Relaxed structures: F-43m LiZnN(110) on Pm-3m BaSnO3(110)

3 cells of LiZnN(110) on 2 of BaSnO3(110), with [1-1-2] along [1-10]; the film is strained by −2.0% and −2.0% in the plane and +1.3% along its normal. The learned potential PET-MAD placed the film on the substrate, for up to three pairs of terminations. DFT then relaxed up to 6 Å on each side of the interface, with the rest of the substrate held and the rest of the film rigid, and the same atoms of each slab alone.

The interface (14 Ba, 39 Li, 39 N, 42 O, 14 Sn and 39 Zn atoms), relaxed in r2SCAN+rVV10:
187
Lattice="0 5.8312 0 -8.2465 0 0 0 0 56" pbc="T T F"
O -6.184 4.471 6.803
O -2.061 4.471 6.803
Ba -8.245 5.684 7.811
Ba -4.122 5.684 7.811
O -8.245 2.621 7.955
O -4.122 2.621 7.955
Sn -6.183 2.974 8.052
Sn -2.06 2.974 8.052
O -6.185 1.304 9.25
O -2.061 1.304 9.25
O -6.188 4.23 9.623
O -2.065 4.23 9.623
O -4.124 0.017 10.882
O -0.001 0.017 10.882
Ba -4.126 2.889 10.933
Ba -0.003 2.889 10.933
Sn -6.185 5.826 10.886
Sn -2.062 5.826 10.886
O -6.185 1.458 12.355
O -2.062 1.458 12.355
O -6.185 4.373 12.355
O -2.062 4.373 12.355
Ba -4.123 0 13.813
Ba 0 0 13.813
Sn -6.185 2.916 13.813
O -4.123 2.916 13.813
Sn -2.062 2.916 13.813
O 0 2.916 13.813
O -6.185 1.458 15.27
O -2.062 1.458 15.27
O -6.185 4.373 15.27
O -2.062 4.373 15.27
Sn -6.185 0 16.728
O -4.123 0 16.728
Sn -2.062 0 16.728
O 0 0 16.728
Ba -4.123 2.916 16.728
Ba 0 2.916 16.728
O -6.185 1.458 18.186
O -2.062 1.458 18.186
O -6.185 4.373 18.186
O -2.062 4.373 18.186
Ba -4.123 0 19.644
Ba 0 0 19.644
Sn -6.185 2.916 19.644
O -4.123 2.916 19.644
Sn -2.062 2.916 19.644
O 0 2.916 19.644
O -6.185 1.458 21.102
O -2.062 1.458 21.102
O -6.185 4.373 21.102
O -2.062 4.373 21.102
Ba -8.239 2.913 22.523
Ba -4.125 2.917 22.532
O -4.122 5.828 22.467
Sn -6.155 0.022 22.569
Sn -2.089 5.808 22.563
O 0.001 5.83 22.579
O -6.027 1.573 23.921
O -2.212 4.262 23.924
O -2.19 1.399 24.159
O -6.056 4.43 24.173
O -8.242 2.895 25.149
Ba -0.002 5.823 25.261
Ba -4.123 0.015 25.392
Sn -6.257 2.881 25.616
Sn -1.982 2.94 25.587
O -4.119 2.912 26.102
O -6.449 1.136 26.573
O -1.79 4.659 26.594
Li -7.65 1.871 27.748
N -1.483 1.993 27.709
N -6.796 3.88 27.683
Li -4.544 3.971 27.739
Li -2.162 5.799 27.876
Zn -3.485 1.864 28.041
Zn -0.597 3.89 27.976
N -4.13 0.028 28.148
Zn -6.098 5.769 28.057
Zn -6.168 2.936 29.473
Zn -0.715 0.98 29.632
Li -2.088 2.975 29.628
N -6.918 1.004 29.667
N -4.13 2.944 29.666
Zn -3.445 4.897 29.721
N -1.336 4.866 29.68
Li -4.84 0.994 29.765
Li -7.57 4.915 29.751
Li -7.542 1.99 31.338
Zn -6.201 0.025 31.434
Li -2.058 0.029 31.412
Zn -3.439 1.98 31.405
N -1.383 1.964 31.364
N -6.872 3.907 31.364
Li -4.856 3.888 31.367
Zn -0.695 3.904 31.407
N -4.135 0.029 31.452
N -6.881 0.998 33.132
Li -4.823 1.003 33.131
Zn -0.701 1.005 33.131
Zn -6.199 2.949 33.131
N -4.132 2.942 33.132
Li -2.074 2.947 33.131
Li -7.572 4.89 33.131
Zn -3.45 4.893 33.131
N -1.383 4.886 33.132
Zn -6.199 0.033 34.871
N -4.132 0.026 34.872
Li -2.074 0.031 34.871
Li -7.572 1.975 34.871
Zn -3.45 1.977 34.871
N -1.383 1.97 34.872
N -6.881 3.914 34.872
Li -4.823 3.918 34.871
Zn -0.701 3.921 34.871
N -6.881 0.998 36.612
Li -4.823 1.003 36.612
Zn -0.701 1.005 36.612
Zn -6.199 2.949 36.612
N -4.132 2.942 36.612
Li -2.074 2.947 36.612
Li -7.572 4.89 36.612
Zn -3.45 4.893 36.612
N -1.383 4.886 36.612
Zn -6.199 0.033 38.352
N -4.132 0.026 38.353
Li -2.074 0.031 38.352
Li -7.572 1.975 38.352
Zn -3.45 1.977 38.352
N -1.383 1.97 38.353
N -6.881 3.914 38.353
Li -4.823 3.918 38.352
Zn -0.701 3.921 38.352
N -6.881 0.998 40.093
Li -4.823 1.003 40.093
Zn -0.701 1.005 40.093
Zn -6.199 2.949 40.093
N -4.132 2.942 40.093
Li -2.074 2.947 40.093
Li -7.572 4.89 40.093
Zn -3.45 4.893 40.093
N -1.383 4.886 40.093
Zn -6.199 0.033 41.833
N -4.132 0.026 41.834
Li -2.074 0.031 41.833
Li -7.572 1.975 41.833
Zn -3.45 1.977 41.833
N -1.383 1.97 41.834
N -6.881 3.914 41.834
Li -4.823 3.918 41.833
Zn -0.701 3.921 41.833
N -6.881 0.998 43.575
Li -4.823 1.003 43.574
Zn -0.701 1.005 43.574
Zn -6.199 2.949 43.574
N -4.132 2.942 43.575
Li -2.074 2.947 43.574
Li -7.572 4.89 43.574
Zn -3.45 4.893 43.574
N -1.383 4.886 43.575
Zn -6.186 0.016 45.268
N -4.129 0.022 45.296
Li -2.067 0.021 45.338
Li -7.565 1.964 45.338
Zn -3.438 1.96 45.268
N -1.381 1.966 45.296
N -6.878 3.91 45.296
Li -4.816 3.908 45.338
Zn -0.689 3.904 45.268
Li -4.846 1.034 46.933
Li -2.097 2.977 46.933
Li -7.595 4.921 46.933
N -6.885 1.002 47.045
N -4.136 2.945 47.045
N -1.388 4.889 47.045
Zn -0.713 1.018 47.14
Zn -6.21 2.961 47.14
Zn -3.462 4.905 47.14
Zn -3.353 1.839 48.544
Zn -0.604 3.783 48.544
Zn -6.101 5.726 48.544
N -4.152 0.052 48.753
N -1.403 1.995 48.753
N -6.901 3.939 48.753
Li -2.115 0.076 49.213
Li -7.613 2.02 49.213
Li -4.864 3.963 49.213

The strained slab of F-43m LiZnN(110) alone (39 Li, 39 N and 39 Zn atoms), relaxed in r2SCAN+rVV10:
117
Lattice="0 5.8312 0 -8.2465 0 0 0 0 35.84" pbc="T T F"
Li -2.101 0.074 7.039
Li -7.601 2.019 7.034
Li -4.852 3.962 7.036
N -4.147 0.05 7.504
N -1.398 1.994 7.504
N -6.896 3.938 7.504
Zn -3.346 1.833 7.73
Zn -0.597 3.776 7.731
Zn -6.095 5.721 7.731
Zn -0.701 1.01 9.121
Zn -6.199 2.953 9.12
Zn -3.451 4.897 9.12
N -6.881 1.001 9.223
N -4.132 2.945 9.223
N -1.383 4.889 9.223
Li -4.841 1.033 9.336
Li -2.092 2.976 9.336
Li -7.59 4.92 9.336
Li -2.065 0.022 10.919
Li -7.562 1.965 10.92
Li -4.814 3.909 10.919
Zn -6.183 0.015 11.012
N -4.128 0.024 10.974
Zn -3.434 1.958 11.012
N -1.379 1.968 10.974
N -6.877 3.912 10.974
Zn -0.685 3.902 11.012
N -6.881 1.002 12.701
Li -4.823 1.007 12.7
Zn -0.701 1.009 12.7
N -4.132 2.946 12.701
Zn -6.199 2.953 12.7
Li -2.074 2.951 12.7
Li -7.572 4.894 12.7
Zn -3.45 4.897 12.7
N -1.383 4.889 12.701
Zn -6.199 0.037 14.441
N -4.132 0.03 14.441
Li -2.074 0.035 14.441
Li -7.572 1.979 14.441
Zn -3.45 1.981 14.441
N -1.383 1.974 14.441
N -6.881 3.918 14.441
Li -4.823 3.922 14.441
Zn -0.701 3.925 14.441
N -6.881 1.002 16.182
Li -4.823 1.007 16.181
Zn -0.701 1.009 16.181
N -4.132 2.946 16.182
Zn -6.199 2.953 16.181
Li -2.074 2.951 16.181
Li -7.572 4.894 16.181
Zn -3.45 4.897 16.181
N -1.383 4.889 16.182
Zn -6.199 0.037 17.922
N -4.132 0.03 17.922
Li -2.074 0.035 17.922
Li -7.572 1.979 17.922
Zn -3.45 1.981 17.922
N -1.383 1.974 17.922
N -6.881 3.918 17.922
Li -4.823 3.922 17.922
Zn -0.701 3.925 17.922
N -6.881 1.002 19.663
Li -4.823 1.007 19.662
Zn -0.701 1.009 19.662
N -4.132 2.946 19.663
Zn -6.199 2.953 19.662
Li -2.074 2.951 19.662
Li -7.572 4.894 19.662
Zn -3.45 4.897 19.662
N -1.383 4.889 19.663
Zn -6.199 0.037 21.403
N -4.132 0.03 21.403
Li -2.074 0.035 21.403
Li -7.572 1.979 21.403
Zn -3.45 1.981 21.403
N -1.383 1.974 21.403
N -6.881 3.918 21.403
Li -4.823 3.922 21.403
Zn -0.701 3.925 21.403
N -6.881 1.002 23.144
Li -4.823 1.007 23.143
Zn -0.701 1.009 23.143
N -4.132 2.946 23.144
Zn -6.199 2.953 23.143
Li -2.074 2.951 23.143
Li -7.572 4.894 23.143
Zn -3.45 4.897 23.143
N -1.383 4.889 23.144
Zn -6.186 0.02 24.837
Zn -3.438 1.964 24.837
Zn -0.689 3.908 24.837
N -4.129 0.026 24.865
Li -2.067 0.025 24.907
Li -7.565 1.968 24.907
N -1.381 1.97 24.865
N -6.878 3.914 24.865
Li -4.816 3.912 24.907
Li -4.846 1.038 26.502
Li -2.097 2.981 26.502
Li -7.594 4.925 26.502
N -6.885 1.005 26.614
N -4.136 2.949 26.614
N -1.387 4.893 26.614
Zn -0.713 1.022 26.709
Zn -6.21 2.965 26.709
Zn -3.462 4.909 26.709
Zn -3.353 1.843 28.113
Zn -0.604 3.786 28.113
Zn -6.101 5.73 28.113
N -4.152 0.056 28.322
N -1.403 1.999 28.322
N -6.901 3.943 28.322
Li -2.115 0.08 28.782
Li -7.613 2.024 28.782
Li -4.864 3.967 28.782
